Relaxed structures: C2/m CuAl(001) on P-6m2 InSe(0001)

3 cells of CuAl(001) on 5 of InSe(0001), with [010] along [11-20]; the film is strained by −0.9% and −2.6% in the plane and +1.6% along its normal. The learned potential PET-MAD placed the film on the substrate, for up to three pairs of terminations. DFT then relaxed up to 6 Å on each side of the interface, with the rest of the substrate held and the rest of the film rigid, and the same atoms of each slab alone.

The interface (45 Al, 45 Cu, 40 In and 40 Se atoms), relaxed in r2SCAN+rVV10:
170
Lattice="4.026 0 0 -2.013 17.433 0 0 0 64" pbc="T T F"
Se 0.005 0.007 7.749
Se 2.018 3.493 7.749
Se 0.005 6.98 7.749
Se 2.018 10.467 7.749
Se 0.005 13.953 7.749
In 0.005 2.331 9.02
In 2.018 5.817 9.02
In 0.005 9.304 9.02
In 2.018 12.79 9.02
In 0.005 16.277 9.02
In 0 2.324 11.81
In 2.013 5.811 11.81
In 0 9.298 11.81
In 2.013 12.784 11.81
In 0 16.271 11.81
Se 0 0 13.077
Se 2.013 3.487 13.077
Se 0 6.973 13.077
Se 2.013 10.46 13.077
Se 0 13.946 13.077
Se 2.013 1.162 16.199
Se 0 4.649 16.199
Se 2.013 8.135 16.199
Se 0 11.622 16.199
Se 2.013 15.109 16.199
In 0 0 17.467
In 2.013 3.487 17.467
In 0 6.973 17.467
In 2.013 10.46 17.467
In 0 13.946 17.467
In 0 0 20.255
In 2.013 3.487 20.255
In 0 6.973 20.255
In 2.013 10.46 20.255
In 0 13.946 20.255
Se 2.013 1.162 21.523
Se 0 4.649 21.523
Se 2.013 8.135 21.523
Se 0 11.622 21.523
Se 2.013 15.109 21.523
Se 0 0 24.645
Se 2.013 3.487 24.645
Se 0 6.973 24.645
Se 2.013 10.46 24.645
Se 0 13.946 24.645
In 0 2.324 25.912
In 2.013 5.811 25.912
In 0 9.298 25.912
In 2.013 12.784 25.912
In 0 16.271 25.912
In 0 2.324 28.7
In 2.013 5.811 28.7
In 0 9.298 28.7
In 2.013 12.784 28.7
In 0 16.271 28.7
Se 0 0 29.968
Se 2.013 3.487 29.968
Se 0 6.973 29.968
Se 2.013 10.46 29.968
Se 0 13.946 29.968
Se 2.013 1.162 33.09
Se 0 4.649 33.09
Se 2.013 8.135 33.09
Se 0 11.622 33.09
Se 2.013 15.109 33.09
In 2.022 3.489 34.339
In 0.004 6.979 34.334
In 2.002 17.43 34.337
In 2.017 10.465 34.373
In 0.004 13.95 34.371
In 2.131 3.452 37.119
In 0.138 6.978 37.102
In 1.904 17.358 37.122
In 2.014 10.381 37.204
In -0.187 14.03 37.174
Se 1.877 1.136 38.431
Se 0.154 4.658 38.383
Se 2.156 8.008 38.523
Se -0.001 11.67 38.49
Se 1.812 15.142 38.586
Cu 1.017 1.013 40.712
Cu 0.853 5.223 40.653
Cu 2.814 6.889 40.692
Cu -1.074 11.058 40.694
Cu 0.939 12.65 40.743
Cu 0.999 16.791 40.667
Al 0.925 3.066 41.96
Al 2.882 4.923 42.012
Al 2.929 8.908 41.985
Al 0.938 14.683 42.017
Al 0.941 10.704 42.051
Al -1.034 16.527 42.051
Al 2.996 1.19 42.315
Al 0.854 7.031 42.297
Al -1.08 12.834 42.347
Cu 2.933 3.228 43.678
Cu 0.904 4.842 43.681
Cu 0.926 9.033 43.703
Cu -1.083 10.646 43.741
Cu -1.078 14.85 43.703
Cu 0.946 16.463 43.733
Cu 2.943 1.137 45.008
Al 0.928 2.563 44.957
Al 2.929 5.514 44.998
Cu 0.919 6.934 44.998
Al 2.937 8.352 44.982
Al 0.931 11.344 45.025
Cu -1.081 12.754 45.015
Al 0.933 14.171 44.986
Al -1.079 17.156 45.019
Cu 2.942 3.276 46.293
Cu 0.929 9.087 46.293
Cu -1.084 14.898 46.293
Cu 0.928 4.843 46.363
Cu -1.085 10.654 46.363
Cu 0.928 16.465 46.363
Al 2.942 1.082 47.633
Al 0.929 6.893 47.633
Al -1.084 12.704 47.633
Al 0.929 3.029 47.855
Al 2.942 8.84 47.855
Al 0.929 14.651 47.855
Al 2.94 4.971 48.078
Al 0.927 10.782 48.078
Al -1.086 16.593 48.078
Cu 0.929 1.212 49.344
Cu 2.942 7.022 49.344
Cu 0.929 12.834 49.344
Cu 2.942 2.779 49.417
Cu 0.929 8.59 49.417
Cu -1.085 14.401 49.417
Al 2.942 0.519 50.688
Al 0.928 3.526 50.72
Cu 2.942 4.927 50.704
Al 0.929 6.33 50.688
Al 2.941 9.338 50.72
Cu 0.929 10.738 50.704
Al -1.084 12.141 50.688
Al 0.928 15.149 50.72
Cu -1.084 16.549 50.704
Cu 0.928 1.253 51.997
Cu 2.94 2.82 52.024
Cu 2.941 7.064 51.997
Cu 0.927 8.631 52.024
Cu 0.928 12.875 51.997
Cu -1.086 14.442 52.024
Al 2.942 4.868 53.281
Al 0.929 10.679 53.281
Al -1.084 16.49 53.281
Al 2.943 0.993 53.517
Al 0.93 6.804 53.517
Al -1.083 12.615 53.517
Al 0.929 2.952 53.764
Al 2.942 8.763 53.764
Al 0.929 14.574 53.764
Cu 0.927 0.723 55.111
Cu 0.926 5.011 55.067
Cu 2.94 6.534 55.111
Cu -1.086 10.822 55.067
Cu 0.927 12.345 55.111
Cu 0.926 16.633 55.067
Al 2.938 4.237 56.191
Al 0.925 10.048 56.191
Al -1.088 15.859 56.191
Al 2.939 1.471 56.305
Cu 0.925 2.865 56.306
Al 0.926 7.282 56.305
Cu 2.938 8.676 56.306
Al -1.087 13.093 56.305
Cu 0.925 14.487 56.306

The strained slab of C2/m CuAl(001) alone (45 Al and 45 Cu atoms), relaxed in r2SCAN+rVV10:
90
Lattice="4.026 0 0 -2.013 17.433 0 0 0 28.8" pbc="T T F"
Cu 0.929 1.04 6.648
Cu 0.929 5.284 6.603
Cu 2.942 6.851 6.648
Cu -1.084 11.095 6.603
Cu 0.929 12.662 6.648
Cu 0.929 16.906 6.603
Al 0.929 3.105 7.825
Al 2.942 8.916 7.825
Al 0.929 14.727 7.825
Al 2.943 4.877 7.862
Al 0.93 10.688 7.862
Al -1.083 16.499 7.862
Al 2.942 1.262 8.191
Al 0.929 7.073 8.19
Al -1.084 12.884 8.19
Cu 2.943 3.26 9.571
Cu 0.93 4.875 9.561
Cu 0.93 9.071 9.571
Cu -1.083 10.686 9.561
Cu -1.083 14.882 9.571
Cu 0.93 16.497 9.561
Al 0.932 2.572 10.827
Al 2.945 8.383 10.827
Al 0.932 14.194 10.827
Cu 2.944 1.153 10.886
Al 2.943 5.55 10.878
Cu 0.931 6.964 10.886
Al 0.93 11.361 10.878
Cu -1.082 12.774 10.886
Al -1.083 17.172 10.878
Cu 2.946 3.293 12.15
Cu 0.931 4.86 12.22
Cu 0.933 9.104 12.15
Cu -1.082 10.671 12.22
Cu -1.081 14.915 12.15
Cu 0.931 16.482 12.22
Al 2.946 1.099 13.49
Al 0.933 6.91 13.49
Al -1.08 12.721 13.49
Al 0.933 3.046 13.713
Al 2.946 8.857 13.713
Al 0.933 14.668 13.713
Al 2.944 4.988 13.936
Al 0.931 10.799 13.936
Al -1.082 16.61 13.936
Cu 0.933 1.229 15.202
Cu 2.946 7.04 15.202
Cu 0.933 12.851 15.202
Cu 2.945 2.796 15.274
Cu 0.932 8.607 15.274
Cu -1.081 14.418 15.274
Al 2.946 0.536 16.545
Al 0.933 6.347 16.545
Al -1.08 12.158 16.545
Al 0.932 3.544 16.578
Cu 2.946 4.945 16.561
Al 2.945 9.355 16.578
Cu 0.933 10.756 16.561
Al 0.932 15.166 16.578
Cu -1.08 16.567 16.561
Cu 0.932 1.27 17.854
Cu 2.943 2.837 17.881
Cu 2.945 7.081 17.854
Cu 0.931 8.648 17.881
Cu 0.932 12.892 17.854
Cu -1.082 14.459 17.881
Al 2.946 4.885 19.139
Al 0.933 10.696 19.139
Al -1.081 16.507 19.139
Al 2.947 1.011 19.375
Al 0.934 6.822 19.375
Al -1.079 12.633 19.375
Al 0.932 2.969 19.622
Al 2.945 8.78 19.622
Al 0.932 14.591 19.622
Cu 0.93 5.029 20.925
Cu -1.083 10.84 20.925
Cu 0.93 16.651 20.925
Cu 0.931 0.741 20.969
Cu 2.944 6.552 20.969
Cu 0.931 12.363 20.969
Al 2.942 4.254 22.049
Al 0.929 10.065 22.049
Al -1.084 15.876 22.049
Al 2.943 1.488 22.163
Cu 0.928 2.882 22.164
Al 0.93 7.299 22.163
Cu 2.942 8.693 22.164
Al -1.083 13.11 22.163
Cu 0.928 14.504 22.164

The interface (45 Al, 45 Cu, 40 In and 40 Se atoms), relaxed in r2SCAN+rVV10:
170
Lattice="4.026 0 0 -2.013 17.433 0 0 0 64" pbc="T T F"
Se 0.005 0.007 7.772
Se 2.018 3.493 7.772
Se 0.005 6.98 7.772
Se 2.018 10.467 7.772
Se 0.005 13.953 7.772
In 0.005 2.331 9.044
In 2.018 5.817 9.044
In 0.005 9.304 9.044
In 2.018 12.79 9.044
In 0.005 16.277 9.044
In 0 2.324 11.833
In 2.013 5.811 11.833
In 0 9.298 11.833
In 2.013 12.784 11.833
In 0 16.271 11.833
Se 0 0 13.101
Se 2.013 3.487 13.101
Se 0 6.973 13.101
Se 2.013 10.46 13.101
Se 0 13.946 13.101
Se 2.013 1.162 16.223
Se 0 4.649 16.223
Se 2.013 8.135 16.223
Se 0 11.622 16.223
Se 2.013 15.109 16.223
In 0 0 17.491
In 2.013 3.487 17.491
In 0 6.973 17.491
In 2.013 10.46 17.491
In 0 13.946 17.491
In 0 0 20.278
In 2.013 3.487 20.278
In 0 6.973 20.278
In 2.013 10.46 20.278
In 0 13.946 20.278
Se 2.013 1.162 21.546
Se 0 4.649 21.546
Se 2.013 8.135 21.546
Se 0 11.622 21.546
Se 2.013 15.109 21.546
Se 0 0 24.668
Se 2.013 3.487 24.668
Se 0 6.973 24.668
Se 2.013 10.46 24.668
Se 0 13.946 24.668
In 0 2.324 25.936
In 2.013 5.811 25.936
In 0 9.298 25.936
In 2.013 12.784 25.936
In 0 16.271 25.936
In 0 2.324 28.724
In 2.013 5.811 28.724
In 0 9.298 28.724
In 2.013 12.784 28.724
In 0 16.271 28.724
Se 0 0 29.991
Se 2.013 3.487 29.991
Se 0 6.973 29.991
Se 2.013 10.46 29.991
Se 0 13.946 29.991
Se 2.013 1.162 33.113
Se 0 4.649 33.113
Se 2.013 8.135 33.113
Se 0 11.622 33.113
Se 2.013 15.109 33.113
In 2.023 3.486 34.364
In -0.007 6.976 34.388
In 2.01 10.461 34.352
In 0.003 13.953 34.384
In 2.011 17.43 34.377
In 2.122 3.412 37.15
In 1.878 10.446 37.117
In 0.198 0.036 37.165
In -0.156 6.914 37.206
In 0.111 13.915 37.191
Se 2.206 1.14 38.515
Se 1.834 8.156 38.465
Se -0.142 11.557 38.463
Se 2.14 15.155 38.541
Se 0.145 4.572 38.558
Cu 3.335 3.403 40.715
Cu 1.384 9.138 40.672
Cu -0.624 10.62 40.689
Cu -0.696 14.982 40.746
Cu 1.313 16.387 40.732
Cu 1.321 4.811 40.794
Al 1.341 2.549 41.89
Al -0.647 8.408 41.882
Al 1.372 11.352 41.903
Al -0.673 17.214 41.925
Cu 3.361 1.173 41.993
Al 3.329 5.627 42.004
Cu 1.337 6.993 42.045
Cu -0.671 12.785 42.026
Al 1.321 14.144 41.957
Cu 3.353 3.298 43.261
Cu 1.32 4.885 43.334
Cu 1.365 9.102 43.275
Cu -0.645 10.698 43.312
Cu -0.69 14.916 43.284
Cu 1.341 16.504 43.301
Al 3.357 1.107 44.583
Al 1.348 6.909 44.613
Al -0.666 12.726 44.602
Al 1.342 3.031 44.775
Al -0.658 8.845 44.771
Al 1.333 14.665 44.788
Al 3.348 5.023 45.019
Al 1.355 10.84 45.001
Al -0.669 16.656 45.004
Cu 1.343 1.248 46.29
Cu -0.669 7.059 46.29
Cu 1.343 12.87 46.29
Cu 3.356 2.815 46.362
Cu 1.343 8.626 46.362
Cu -0.67 14.437 46.362
Al 3.357 0.555 47.633
Cu 3.357 4.964 47.649
Al 1.343 6.366 47.633
Cu 1.343 10.775 47.649
Al -0.67 12.177 47.633
Cu -0.67 16.586 47.649
Al 1.343 3.563 47.665
Al -0.67 9.374 47.665
Al 1.343 15.185 47.665
Cu 1.343 1.302 48.936
Cu -0.67 7.113 48.936
Cu 1.343 12.924 48.936
Cu 3.355 2.869 49.007
Cu 1.342 8.68 49.007
Cu -0.671 14.491 49.007
Al 3.357 4.919 50.276
Al 1.344 10.73 50.276
Al -0.669 16.541 50.276
Al 3.357 1.055 50.499
Al 1.343 6.866 50.499
Al -0.669 12.677 50.499
Al 1.342 2.997 50.722
Al -0.672 8.808 50.722
Al 1.342 14.619 50.722
Cu 1.342 0.805 52.017
Cu 1.342 5.044 51.982
Cu -0.671 6.617 52.017
Cu -0.671 10.855 51.982
Cu 1.342 12.427 52.017
Cu 1.342 16.666 51.982
Cu 1.341 2.932 53.288
Al 3.355 4.346 53.326
Cu -0.672 8.743 53.288
Al 1.342 10.157 53.326
Cu 1.341 14.554 53.288
Al -0.671 15.968 53.326
Al 3.356 1.524 53.356
Al 1.343 7.335 53.356
Al -0.67 13.146 53.356
Cu 1.343 5.063 54.637
Cu -0.67 10.874 54.637
Cu 1.343 16.685 54.637
Cu 1.342 0.812 54.67
Cu -0.671 6.623 54.67
Cu 1.342 12.434 54.67
Al 1.342 2.944 55.888
Al -0.671 8.755 55.888
Al 1.342 14.566 55.888
Al 3.354 1.101 56.293
Al 3.356 4.761 56.292
Al 1.341 6.912 56.293
Al 1.343 10.572 56.292
Al -0.672 12.723 56.293
Al -0.669 16.383 56.292

The strained slab of C2/m CuAl(001) alone (45 Al and 45 Cu atoms), relaxed in r2SCAN+rVV10:
90
Lattice="4.026 0 0 -2.013 17.433 0 0 0 28.8" pbc="T T F"
Cu 3.364 3.41 6.598
Cu 1.351 4.777 6.621
Cu 1.351 9.22 6.598
Cu -0.662 10.587 6.621
Cu -0.662 15.032 6.6
Cu 1.351 16.399 6.622
Al 1.351 2.571 7.712
Al 3.365 5.587 7.746
Al -0.662 8.382 7.712
Al 1.352 11.397 7.748
Al 1.351 14.193 7.71
Al -0.661 17.21 7.747
Cu 3.365 1.181 7.909
Cu 1.352 6.992 7.909
Cu -0.661 12.803 7.908
Cu 3.364 3.295 9.172
Cu 1.352 4.889 9.206
Cu 1.351 9.106 9.172
Cu -0.661 10.7 9.205
Cu -0.662 14.917 9.173
Cu 1.352 16.511 9.206
Al 3.368 1.099 10.483
Al 1.355 6.909 10.483
Al -0.658 12.721 10.482
Al 1.352 3.016 10.628
Al -0.661 8.827 10.628
Al 1.352 14.639 10.629
Al 3.366 5.035 10.872
Al 1.353 10.847 10.871
Al -0.66 16.657 10.872
Cu 1.352 1.244 12.156
Cu 3.365 2.811 12.229
Cu -0.661 7.055 12.156
Cu 1.351 8.622 12.229
Cu 1.352 12.866 12.156
Cu -0.661 14.433 12.229
Al 3.365 0.551 13.5
Al 1.351 3.559 13.532
Cu 3.365 4.96 13.516
Al 1.352 6.362 13.5
Al -0.662 9.37 13.532
Cu 1.352 10.771 13.516
Al -0.661 12.173 13.5
Al 1.351 15.181 13.532
Cu -0.661 16.582 13.516
Cu 1.352 1.298 14.803
Cu -0.661 7.109 14.803
Cu 1.352 12.92 14.803
Cu 3.364 2.865 14.874
Cu 1.351 8.676 14.874
Cu -0.662 14.487 14.874
Al 3.365 4.915 16.143
Al 1.352 10.726 16.143
Al -0.661 16.537 16.143
Al 3.365 1.051 16.366
Al 1.352 6.862 16.366
Al -0.661 12.673 16.366
Al 1.35 2.993 16.589
Al -0.663 8.804 16.589
Al 1.35 14.615 16.589
Cu 1.351 5.04 17.849
Cu -0.662 10.851 17.849
Cu 1.351 16.662 17.849
Cu 1.351 0.801 17.884
Cu -0.662 6.612 17.884
Cu 1.351 12.424 17.884
Al 3.364 1.52 19.223
Cu 1.349 2.928 19.155
Al 3.364 4.342 19.192
Al 1.351 7.331 19.223
Cu -0.664 8.739 19.155
Al 1.351 10.153 19.192
Al -0.662 13.142 19.223
Cu 1.349 14.55 19.155
Al -0.662 15.964 19.192
Cu 1.351 0.808 20.537
Cu 1.351 5.059 20.504
Cu -0.662 6.619 20.537
Cu -0.662 10.87 20.504
Cu 1.351 12.43 20.537
Cu 1.351 16.681 20.504
Al 1.35 2.94 21.754
Al -0.663 8.751 21.754
Al 1.35 14.562 21.754
Al 3.362 1.097 22.16
Al 3.365 4.757 22.159
Al 1.349 6.908 22.16
Al 1.352 10.568 22.159
Al -0.664 12.719 22.16
Al -0.661 16.379 22.159

The interface (45 Al, 45 Cu, 40 In and 40 Se atoms), relaxed in r2SCAN+rVV10:
170
Lattice="4.026 0 0 -2.013 17.433 0 0 0 64" pbc="T T F"
Se 0.005 0.007 7.527
Se 2.018 3.493 7.527
Se 0.005 6.98 7.527
Se 2.018 10.467 7.527
Se 0.005 13.953 7.527
In 0.005 2.331 8.798
In 2.018 5.817 8.798
In 0.005 9.304 8.798
In 2.018 12.79 8.798
In 0.005 16.277 8.798
In 0 2.324 11.588
In 2.013 5.811 11.588
In 0 9.298 11.588
In 2.013 12.784 11.588
In 0 16.271 11.588
Se 0 0 12.856
Se 2.013 3.487 12.856
Se 0 6.973 12.856
Se 2.013 10.46 12.856
Se 0 13.946 12.856
Se 2.013 1.162 15.977
Se 0 4.649 15.977
Se 2.013 8.135 15.977
Se 0 11.622 15.977
Se 2.013 15.109 15.977
In 0 0 17.245
In 2.013 3.487 17.245
In 0 6.973 17.245
In 2.013 10.46 17.245
In 0 13.946 17.245
In 0 0 20.033
In 2.013 3.487 20.033
In 0 6.973 20.033
In 2.013 10.46 20.033
In 0 13.946 20.033
Se 2.013 1.162 21.301
Se 0 4.649 21.301
Se 2.013 8.135 21.301
Se 0 11.622 21.301
Se 2.013 15.109 21.301
Se 0 0 24.423
Se 2.013 3.487 24.423
Se 0 6.973 24.423
Se 2.013 10.46 24.423
Se 0 13.946 24.423
In 0 2.324 25.691
In 2.013 5.811 25.691
In 0 9.298 25.691
In 2.013 12.784 25.691
In 0 16.271 25.691
In 0 2.324 28.479
In 2.013 5.811 28.479
In 0 9.298 28.479
In 2.013 12.784 28.479
In 0 16.271 28.479
Se 0 0 29.746
Se 2.013 3.487 29.746
Se 0 6.973 29.746
Se 2.013 10.46 29.746
Se 0 13.946 29.746
Se 2.013 1.162 32.868
Se 0 4.649 32.868
Se 2.013 8.135 32.868
Se 0 11.622 32.868
Se 2.013 15.109 32.868
In 2.012 3.473 34.092
In 0 6.966 34.121
In 2.014 10.471 34.117
In 0.001 13.964 34.141
In 4.019 0.03 34.181
In 2.085 3.424 36.851
In 0.039 6.966 36.916
In 2.049 10.402 36.894
In 0.041 13.868 36.956
In -1.884 17.224 37.021
Se 2.13 1.196 38.225
Se 0.069 4.601 38.185
Se 2.049 8.095 38.228
Se 0.036 11.525 38.22
Se 2.054 14.826 38.457
Al 2.094 1.666 40.832
Al 0.076 4.699 40.846
Cu 0.074 11.938 40.837
Al 2.083 13.472 40.804
Cu 2.09 6.127 41.014
Cu 0.081 0.255 41.085
Al 0.076 7.476 41.067
Al 0.077 16.36 41.202
Al 2.087 10.656 41.266
Cu 0.079 2.439 42.048
Cu 2.091 3.96 42.102
Cu 0.071 14.023 42.145
Cu 2.088 8.242 42.222
Cu 0.075 9.772 42.209
Cu 2.088 15.573 42.295
Al 2.091 5.993 43.519
Al 0.075 11.819 43.48
Al 0.076 0.194 43.566
Al 2.092 2.152 43.678
Al 2.087 13.727 43.723
Al 0.076 7.977 43.788
Al 0.079 4.096 43.897
Al 2.089 9.914 44.019
Al 0.076 15.699 44.019
Cu 2.091 0.351 45.24
Cu 0.077 6.106 45.225
Cu 0.079 1.935 45.266
Cu 2.09 7.707 45.288
Cu 2.09 11.953 45.258
Cu 0.077 13.507 45.283
Al 2.09 2.634 46.592
Cu 0.077 4.035 46.575
Al 2.09 5.437 46.559
Al 0.077 8.445 46.592
Cu 2.09 9.846 46.575
Al 0.078 11.248 46.559
Al 2.09 14.256 46.592
Cu 0.077 15.657 46.575
Al -1.936 17.059 46.559
Cu 2.09 0.373 47.863
Cu 0.076 1.94 47.933
Cu 0.077 6.184 47.863
Cu 2.089 7.751 47.933
Cu 2.09 11.995 47.863
Cu 0.076 13.562 47.933
Al 0.078 3.99 49.203
Al 2.091 9.801 49.203
Al 0.078 15.612 49.203
Al 0.077 0.126 49.425
Al 2.09 5.937 49.425
Al 0.077 11.748 49.425
Al 2.088 2.068 49.648
Al 0.075 7.879 49.648
Al 2.088 13.69 49.648
Cu 2.091 4.12 50.914
Cu 0.078 9.931 50.914
Cu 2.09 15.742 50.914
Cu 0.077 5.687 50.987
Cu 2.09 11.498 50.987
Cu 0.077 17.309 50.987
Al 0.077 3.416 52.249
Al 2.09 9.227 52.249
Al 0.077 15.038 52.249
Al 0.077 0.613 52.289
Cu 2.088 2.017 52.252
Al 2.09 6.423 52.289
Cu 0.075 7.828 52.252
Al 0.077 12.234 52.289
Cu 2.088 13.639 52.252
Cu 0.075 5.711 53.547
Cu 2.088 11.522 53.547
Cu 0.075 17.333 53.547
Cu 2.089 4.125 53.551
Cu 0.076 9.936 53.551
Cu 2.089 15.747 53.551
Al 2.087 1.919 54.903
Al 0.074 7.729 54.903
Al 2.087 13.54 54.903
Al 0.077 4.061 55.22
Al 2.09 9.872 55.22
Al 0.077 15.683 55.22
Al 0.074 0.071 55.278
Al 2.087 5.882 55.278
Al 0.074 11.693 55.278
Cu 0.075 2.111 56.462
Cu 2.09 3.71 56.501
Cu 2.088 7.922 56.462
Cu 0.077 9.521 56.501
Cu 0.075 13.733 56.462
Cu 2.09 15.332 56.501

The strained slab of C2/m CuAl(001) alone (45 Al and 45 Cu atoms), relaxed in r2SCAN+rVV10:
90
Lattice="4.026 0 0 -2.013 17.433 0 0 0 28.8" pbc="T T F"
Cu 0.081 0.31 6.649
Al 2.094 1.694 6.639
Cu 2.095 6.121 6.649
Al 0.081 7.506 6.639
Cu 0.082 11.932 6.649
Al 2.094 13.317 6.639
Al 0.081 4.763 6.777
Al 2.094 10.575 6.778
Al 0.081 16.385 6.777
Cu 0.081 2.441 7.8
Cu 2.094 8.252 7.8
Cu 0.081 14.063 7.801
Cu 2.094 3.975 7.853
Cu 0.081 9.786 7.853
Cu 2.094 15.597 7.853
Al 0.082 0.211 9.171
Al 2.095 6.022 9.171
Al 0.082 11.833 9.171
Al 2.095 2.171 9.405
Al 0.082 7.982 9.405
Al 2.095 13.793 9.405
Al 0.083 4.111 9.642
Al 2.096 9.922 9.643
Al 0.083 15.733 9.643
Cu 2.096 0.343 10.902
Cu 0.083 1.922 10.937
Cu 0.083 6.153 10.901
Cu 2.096 7.733 10.937
Cu 2.096 11.964 10.902
Cu 0.083 13.544 10.937
Cu 0.084 4.055 12.239
Al 2.096 5.457 12.223
Cu 2.097 9.866 12.239
Al 0.084 11.268 12.223
Cu 0.084 15.677 12.239
Al -1.929 17.079 12.223
Al 2.096 2.654 12.256
Al 0.083 8.465 12.256
Al 2.096 14.276 12.256
Cu 2.096 0.393 13.527
Cu 0.083 6.204 13.527
Cu 2.096 12.015 13.527
Cu 0.082 1.96 13.597
Cu 2.095 7.771 13.597
Cu 0.082 13.582 13.597
Al 0.084 4.01 14.867
Al 2.097 9.821 14.867
Al 0.084 15.632 14.867
Al 0.084 0.146 15.089
Al 2.097 5.957 15.089
Al 0.084 11.768 15.089
Al 2.095 2.088 15.312
Al 0.081 7.899 15.312
Al 2.095 13.71 15.312
Cu 2.097 4.14 16.579
Cu 0.084 9.951 16.579
Cu 2.097 15.762 16.579
Cu 0.083 5.707 16.651
Cu 2.096 11.518 16.651
Cu 0.083 17.329 16.651
Cu 2.094 2.037 17.917
Al 0.083 3.436 17.913
Cu 0.081 7.848 17.917
Al 2.096 9.246 17.913
Cu 2.094 13.659 17.917
Al 0.083 15.057 17.913
Al 0.083 0.632 17.953
Al 2.096 6.443 17.953
Al 0.083 12.254 17.953
Cu 2.095 4.145 19.215
Cu 0.081 5.731 19.211
Cu 0.082 9.956 19.215
Cu 2.094 11.542 19.211
Cu 2.095 15.767 19.215
Cu 0.081 17.353 19.211
Al 2.093 1.938 20.567
Al 0.08 7.749 20.567
Al 2.093 13.56 20.567
Al 0.08 0.091 20.942
Al 0.083 4.08 20.884
Al 2.093 5.902 20.942
Al 2.096 9.892 20.884
Al 0.08 11.713 20.942
Al 0.083 15.703 20.884
Cu 0.081 2.131 22.126
Cu 2.094 7.942 22.126
Cu 0.081 13.753 22.126
Cu 2.096 3.73 22.165
Cu 0.083 9.541 22.165
Cu 2.096 15.352 22.165
